Relaxed structures from a DFT study of CNH2 adsorbed on Al/Ir-terminated IrAl(110)

They can include metastable forms and reference structures, such as a clean host or a free molecule. Learned potentials proposed many of the starting structures, and made any amorphous part.

A slab (Al32CH2Ir32N), relaxed in rev-vdW-DF2 with the first 32 atoms held:
68
Lattice="10.4141 0 0 -3.4714 9.8185 0 0 0 22.5" pbc="T T F"
Ir 0.868 1.227 6
Al 3.471 1.227 6
Ir 6.075 1.227 6
Al 8.678 1.227 6
Al 0 3.682 6
Ir 2.603 3.682 6
Al 5.207 3.682 6
Ir 7.81 3.682 6
Ir -0.868 6.136 6
Al 1.736 6.136 6
Ir 4.339 6.136 6
Al 6.943 6.136 6
Al -1.736 8.591 6
Ir 0.868 8.591 6
Al 3.471 8.591 6
Ir 6.075 8.591 6
Al 0 0 8.126
Ir 2.603 0 8.126
Al 5.207 0 8.126
Ir 7.81 0 8.126
Ir -0.868 2.455 8.126
Al 1.736 2.455 8.126
Ir 4.339 2.455 8.126
Al 6.943 2.455 8.126
Al -1.736 4.909 8.126
Ir 0.868 4.909 8.126
Al 3.471 4.909 8.126
Ir 6.075 4.909 8.126
Ir -2.603 7.364 8.126
Al 0 7.364 8.126
Ir 2.603 7.364 8.126
Al 5.207 7.364 8.126
Ir 0.863 1.231 10.203
Ir 6.105 1.216 10.217
Ir 2.599 3.686 10.203
Ir 7.816 3.678 10.203
Ir -0.862 6.133 10.203
Ir 4.31 6.147 10.217
Ir 0.888 8.567 10.217
Ir 6.055 8.615 10.217
Al 3.467 1.23 10.28
Al 8.691 1.244 10.268
Al 0 3.682 10.277
Al 5.207 3.682 10.257
Al 1.724 6.119 10.268
Al 6.947 6.133 10.28
Al -1.736 8.591 10.257
Al 3.472 8.591 10.284
Ir 9.539 2.443 12.29
Ir 4.344 2.495 12.276
Ir 0.876 4.92 12.29
Ir 6.071 4.868 12.275
Ir -2.566 7.382 12.276
Ir -0.904 9.8 12.275
Al 5.093 0.081 12.444
Al 5.322 7.283 12.444
Ir 2.663 7.447 12.425
Ir 4.281 9.735 12.425
Al 1.747 2.447 12.51
Al 6.943 2.426 12.541
Al 3.472 4.938 12.541
Al 8.668 4.917 12.51
Al 0.027 7.374 12.541
Al 6.916 9.809 12.541
C 3.471 8.591 13.847
N 3.47 8.592 15.173
H 2.964 7.878 15.695
H 3.975 9.306 15.696

A slab (Al32CH2Ir32N), relaxed in rev-vdW-DF2 with the first 32 atoms held:
68
Lattice="10.4141 0 0 -3.4714 9.8185 0 0 0 22.5" pbc="T T F"
Ir 0.868 1.227 6
Al 3.471 1.227 6
Ir 6.075 1.227 6
Al 8.678 1.227 6
Al 0 3.682 6
Ir 2.603 3.682 6
Al 5.207 3.682 6
Ir 7.81 3.682 6
Ir -0.868 6.136 6
Al 1.736 6.136 6
Ir 4.339 6.136 6
Al 6.943 6.136 6
Al -1.736 8.591 6
Ir 0.868 8.591 6
Al 3.471 8.591 6
Ir 6.075 8.591 6
Al 0 0 8.126
Ir 2.603 0 8.126
Al 5.207 0 8.126
Ir 7.81 0 8.126
Ir -0.868 2.455 8.126
Al 1.736 2.455 8.126
Ir 4.339 2.455 8.126
Al 6.943 2.455 8.126
Al -1.736 4.909 8.126
Ir 0.868 4.909 8.126
Al 3.471 4.909 8.126
Ir 6.075 4.909 8.126
Ir -2.603 7.364 8.126
Al 0 7.364 8.126
Ir 2.603 7.364 8.126
Al 5.207 7.364 8.126
Ir 0.837 1.239 10.218
Ir 6.079 1.224 10.203
Ir 2.582 3.707 10.217
Ir 7.829 3.658 10.217
Ir -0.84 6.127 10.217
Ir 4.333 6.141 10.203
Ir 0.872 8.588 10.203
Ir 6.069 8.595 10.202
Al 3.475 1.225 10.28
Al 8.666 1.211 10.267
Al -0.001 3.683 10.284
Al 5.206 3.683 10.257
Al 6.937 6.14 10.28
Al 1.747 6.154 10.267
Al -1.737 8.592 10.258
Al 3.47 8.591 10.278
Ir 7.818 0.013 12.289
Ir 4.375 2.473 12.275
Ir 6.037 4.892 12.276
Ir -2.6 7.406 12.276
Ir 2.594 7.353 12.29
Ir -0.873 9.78 12.276
Al 1.849 2.375 12.445
Ir -0.811 2.54 12.425
Ir 0.806 4.829 12.423
Al 8.563 4.991 12.443
Al -0.001 0.032 12.542
Al 5.195 0.009 12.509
Al 6.967 2.465 12.54
Al 3.442 4.899 12.542
Al -0.002 7.338 12.54
Al 5.216 7.358 12.509
C 0.006 3.679 13.845
N 0.015 3.675 15.17
H -0.493 2.964 15.695
H 0.515 4.393 15.692
